Relaxed crystal structures

EuY3In4 (I4/mmm), relaxed in r2SCAN:
{"group": "I4/mmm", "cell": {"a": 5.371, "c": 15.13}, "sites": [["Eu", "2a", 0, 0, 0], ["Y", "2b", 0, 0, 0.5], ["Y", "4e", 0, 0, 0.2542], ["In", "8g", 0, 0.5, 0.1281]]}

EuLu3Al4 (I4/mmm), relaxed in PBE:
{"group": "I4/mmm", "cell": {"a": 5.045, "c": 14.27}, "sites": [["Eu", "2a", 0, 0, 0], ["Lu", "2b", 0, 0, 0.5], ["Lu", "4e", 0, 0, 0.2549], ["Al", "8g", 0, 0.5, 0.1307]]}

EuLu3Al4 (I4/mmm), relaxed in r2SCAN:
{"group": "I4/mmm", "cell": {"a": 5.029, "c": 14.196}, "sites": [["Eu", "2a", 0, 0, 0], ["Lu", "2b", 0, 0, 0.5], ["Lu", "4e", 0, 0, 0.2552], ["Al", "8g", 0, 0.5, 0.1313]]}

EuLu2ZnAl2 (I4/mmm), relaxed in PBE:
{"group": "I4/mmm", "cell": {"a": 5.069, "c": 21.626}, "sites": [["Eu", "4d", 0, 0.5, 0.25], ["Lu", "8g", 0, 0.5, 0.0801], ["Al", "2a", 0, 0, 0], ["Al", "2b", 0, 0, 0.5], ["Zn", "4e", 0, 0, 0.1547], ["Al", "4e", 0, 0, 0.344]]}

EuGd3Al4 (I4/mmm), relaxed in PBE:
{"group": "I4/mmm", "cell": {"a": 5.186, "c": 14.638}, "sites": [["Eu", "2a", 0, 0, 0], ["Gd", "2b", 0, 0, 0.5], ["Gd", "4e", 0, 0, 0.2516], ["Al", "8g", 0, 0.5, 0.1273]]}

Eu2Lu4Zn3Al3 (I4/mmm), relaxed in PBE:
{"group": "I4/mmm", "cell": {"a": 5.062, "c": 21.751}, "sites": [["Eu", "4d", 0, 0.5, 0.25], ["Lu", "8g", 0, 0.5, 0.0792], ["Al", "2a", 0, 0, 0], ["Zn", "2b", 0, 0, 0.5], ["Zn", "4e", 0, 0, 0.1536], ["Al", "4e", 0, 0, 0.3443]]}

Eu2Lu4Zn3Al3 (I4/mmm), relaxed in r2SCAN:
{"group": "I4/mmm", "cell": {"a": 5.033, "c": 21.694}, "sites": [["Eu", "4d", 0, 0.5, 0.25], ["Lu", "8g", 0, 0.5, 0.0788], ["Al", "2a", 0, 0, 0], ["Zn", "2b", 0, 0, 0.5], ["Zn", "4e", 0, 0, 0.1517], ["Al", "4e", 0, 0, 0.3455]]}

EuLu2ZnAl2 (I4/mmm), relaxed in r2SCAN:
{"group": "I4/mmm", "cell": {"a": 5.066, "c": 21.452}, "sites": [["Eu", "4d", 0, 0.5, 0.25], ["Lu", "8g", 0, 0.5, 0.0801], ["Al", "2a", 0, 0, 0], ["Al", "2b", 0, 0, 0.5], ["Zn", "4e", 0, 0, 0.1518], ["Al", "4e", 0, 0, 0.3458]]}

Eu2Lu4Al5 (I4/mmm), relaxed in r2SCAN:
{"group": "I4/mmm", "cell": {"a": 3.576, "c": 41.082}, "sites": [["Al", "2a", 0, 0, 0], ["Al", "4e", 0, 0, 0.0826], ["Al", "4e", 0, 0, 0.164], ["Eu", "4e", 0, 0, 0.2869], ["Lu", "4e", 0, 0, 0.3762], ["Lu", "4e", 0, 0, 0.4588]]}
